Relaxed surfaces of Mg2FeIr5B2 (P4/mbm)

Miller indices refer to the conventional cell with roughly a = 9.5 Å, c = 2.9 Å. A slab's termination, or an adsorbate's site, needn't be the most stable one. Unless it was free, the lattice is the bulk crystal's, which may come from another functional.

A (110) slab (8 B, 4 Fe, 20 Ir and 8 Mg atoms, net moment 0.4 μB), relaxed in r2SCAN:
40
Lattice="2.9187 0 0 0 13.2635 0 0 0 27.5732" pbc="T T F"
Fe 0 6.519 7.256
B 0 3.16 8.154
Ir 1.459 4.686 8.21
Mg 0 10.067 8.244
Ir 1.459 1.751 8.356
Ir 1.459 7.598 8.986
Ir 1.459 12.477 9.063
B 0 8.311 10.436
B 0 11.696 10.353
Ir 1.459 3.303 10.531
Mg 0 5.646 10.513
Ir 1.459 9.973 10.472
Mg 0 0.994 10.665
Ir 1.459 7.602 11.869
Ir 1.459 12.268 11.926
B 0 3.33 12.057
Mg 0 9.961 12.799
Ir 1.459 1.915 12.915
Ir 1.459 4.742 12.871
Fe 0 0.004 13.797
Fe 0 6.636 13.776
Ir 1.459 8.547 14.658
Ir 1.459 11.374 14.702
Mg 0 3.329 14.774
B 0 9.962 15.516
Ir 1.459 5.636 15.648
Ir 1.459 0.97 15.704
Mg 0 7.626 16.908
Ir 1.459 9.935 17.043
B 0 1.68 17.137
Ir 1.459 3.341 17.101
Mg 0 12.278 17.06
B 0 5.064 17.22
Ir 1.459 5.845 18.51
Ir 1.459 0.966 18.587
Ir 1.459 8.383 19.217
Mg 0 3.435 19.329
B 0 9.792 19.419
Ir 1.459 11.317 19.363
Fe 0 13.15 20.317

A (110) slab (8 B, 4 Fe, 20 Ir and 8 Mg atoms, net moment 0.2 μB), relaxed in r2SCAN with the first 14 atoms held:
40
Lattice="2.9187 0 0 0 13.2635 0 0 0 26.6217" pbc="T T F"
Ir 1.459 7.577 11.894
Ir 1.459 12.318 11.894
B 0 3.316 12.143
Ir 1.459 1.889 12.835
Ir 1.459 4.743 12.835
Mg 0 9.948 12.815
Fe 0 0 13.787
Fe 0 6.632 13.787
Ir 1.459 8.52 14.738
Ir 1.459 11.375 14.738
Mg 0 3.316 14.758
B 0 9.948 15.431
Ir 1.459 0.945 15.679
Ir 1.459 5.687 15.679
Fe 0 0.044 7.223
Fe 0 6.587 7.223
Ir 1.459 1.829 8.207
Ir 1.459 4.802 8.207
Mg 0 9.948 8.235
B 0 3.316 8.691
Ir 1.459 7.616 8.997
Ir 1.459 12.279 8.997
Mg 0 0.983 10.493
Ir 1.459 3.316 10.495
Mg 0 5.649 10.493
B 0 8.279 10.473
Ir 1.459 9.948 10.497
B 0 11.617 10.473
Mg 0 7.64 16.987
Ir 1.459 9.948 17.033
Mg 0 12.255 16.987
Ir 1.459 3.316 17.073
B 0 1.604 17.231
B 0 5.028 17.231
Ir 1.459 0.793 18.514
Ir 1.459 5.839 18.514
Ir 1.459 8.461 19.23
Ir 1.459 11.434 19.23
Mg 0 3.316 19.3
B 0 9.948 19.344

A (100) slab (16 B, 8 Fe, 40 Ir and 16 Mg atoms), relaxed in r2SCAN with the first 44 atoms held:
80
Lattice="2.9187 0 0 0 18.7502 0 0 0 32.5915" pbc="T T F"
Mg 0 6.329 11.371
Mg 0 15.704 11.371
B 0 3.493 11.844
B 0 12.868 11.844
Ir 1.459 1.994 12.363
Ir 1.459 11.369 12.363
Ir 1.459 4.673 13.025
Fe 0 9.361 13.025
Ir 1.459 14.048 13.025
Fe 0 18.736 13.025
Ir 1.459 7.352 13.687
Ir 1.459 16.727 13.687
B 0 5.853 14.206
B 0 15.228 14.206
Mg 0 3.017 14.68
Mg 0 12.392 14.68
Ir 1.459 0.655 15.032
Ir 1.459 10.03 15.032
Ir 1.459 5.333 15.705
Ir 1.459 14.708 15.705
Mg 0 7.702 16.056
Mg 0 17.077 16.056
B 0 1.16 16.535
B 0 10.536 16.535
Ir 1.459 2.663 17.042
Ir 1.459 12.038 17.042
Fe 0 4.669 17.713
Ir 1.459 9.357 17.713
Fe 0 14.044 17.713
Ir 1.459 18.732 17.713
Ir 1.459 6.676 18.384
Ir 1.459 16.051 18.384
B 0 8.178 18.891
B 0 17.553 18.891
Mg 0 1.637 19.369
Mg 0 11.012 19.369
Ir 1.459 4.006 19.721
Ir 1.459 13.381 19.721
Ir 1.459 8.684 20.394
Ir 1.459 18.059 20.394
Mg 0 6.321 20.746
Mg 0 15.696 20.746
B 0 3.486 21.22
B 0 12.861 21.22
B 0 1.258 7.622
B 0 10.633 7.622
Ir 1.459 2.649 7.887
Ir 1.459 12.024 7.887
Fe 0 4.732 8.274
Ir 1.459 9.269 8.277
Fe 0 14.107 8.274
Ir 1.459 18.644 8.277
Ir 1.459 6.612 9.124
Ir 1.459 15.987 9.124
B 0 8.103 9.462
B 0 17.478 9.462
Mg 0 1.558 10.079
Mg 0 10.933 10.079
Ir 1.459 3.995 10.338
Ir 1.459 13.37 10.338
Ir 1.459 8.689 11.007
Ir 1.459 18.064 11.007
Ir 1.459 1.984 21.699
Ir 1.459 11.36 21.699
Ir 1.459 4.64 22.396
Ir 1.459 14.015 22.396
Fe 0 0.007 22.462
Fe 0 9.382 22.462
Ir 1.459 7.316 22.93
Ir 1.459 16.692 22.93
B 0 5.835 23.609
B 0 15.21 23.609
Mg 0 2.977 24.143
Mg 0 12.352 24.143
Ir 1.459 0.645 24.341
Ir 1.459 10.02 24.341
Ir 1.459 5.449 25.046
Ir 1.459 14.824 25.046
Mg 0 7.88 25.241
Mg 0 17.255 25.241

A (310) slab (16 B, 8 Fe, 40 Ir and 16 Mg atoms, net moment 0.5 μB), relaxed in r2SCAN with the first 28 atoms held:
80
Lattice="2.9187 0 0 0 29.6536 0 0 0 26.1872" pbc="T T F"
Ir 1.459 23.711 10.973
Ir 1.459 1.682 11.395
Ir 1.459 10.149 11.393
Ir 1.459 4.438 11.606
Ir 1.459 19.265 11.606
Ir 1.459 7.194 11.817
Ir 1.459 28.38 11.819
Ir 1.459 14.818 12.239
B 0 2.947 12.351
Mg 0 12.286 12.475
Mg 0 17.171 12.652
Fe 0 8.885 13.088
B 0 20.011 13.099
Ir 1.459 21.597 13.081
Fe 0 23.712 13.088
Ir 1.459 25.827 13.095
B 0 27.413 13.077
Mg 0 0.599 13.524
Mg 0 5.484 13.701
B 0 14.823 13.825
Ir 1.459 2.952 13.937
Ir 1.459 10.576 14.359
Ir 1.459 19.044 14.357
Ir 1.459 13.332 14.57
Ir 1.459 28.159 14.57
Ir 1.459 7.621 14.783
Ir 1.459 16.088 14.781
Ir 1.459 23.712 15.203
Fe 0 20.729 7.231
Mg 0 12.646 7.794
Mg 0 17.231 7.852
Ir 1.459 14.922 8.063
B 0 26.639 8.319
Ir 1.459 22.308 8.534
Ir 1.459 1.168 8.584
Ir 1.459 10.432 8.592
Ir 1.459 25.153 8.607
Ir 1.459 19.434 8.821
Ir 1.459 27.943 8.824
Ir 1.459 5.923 9.3
B 0 23.633 9.329
Mg 0 3.375 9.436
Mg 0 8.332 9.691
B 0 11.029 9.998
Fe 0 14.798 10.048
Fe 0 0.009 10.129
B 0 18.496 10.118
Ir 1.459 12.684 10.223
Ir 1.459 16.93 10.209
Mg 0 21.355 10.631
B 0 5.942 10.807
Mg 0 26.193 10.762
B 0 11.85 15.337
Mg 0 21.249 15.41
Mg 0 26.043 15.463
Ir 1.459 0.794 15.962
Ir 1.459 5.042 15.966
Fe 0 2.902 16.141
B 0 6.617 16.051
Fe 0 17.781 16.057
B 0 28.837 16.154
Mg 0 9.456 16.388
Mg 0 14.456 16.555
Ir 1.459 11.873 16.91
B 0 23.886 16.945
Ir 1.459 19.479 17.349
Ir 1.459 27.817 17.277
Ir 1.459 25.216 17.541
Ir 1.459 22.298 17.556
Ir 1.459 7.226 17.668
B 0 20.811 17.846
Ir 1.459 16.686 17.87
Ir 1.459 2.72 18.127
Mg 0 0.398 18.319
Mg 0 4.981 18.387
B 0 8.37 18.681
B 0 15.505 18.72
Ir 1.459 9.788 18.767
Ir 1.459 14.026 18.796
Fe 0 11.924 19.086
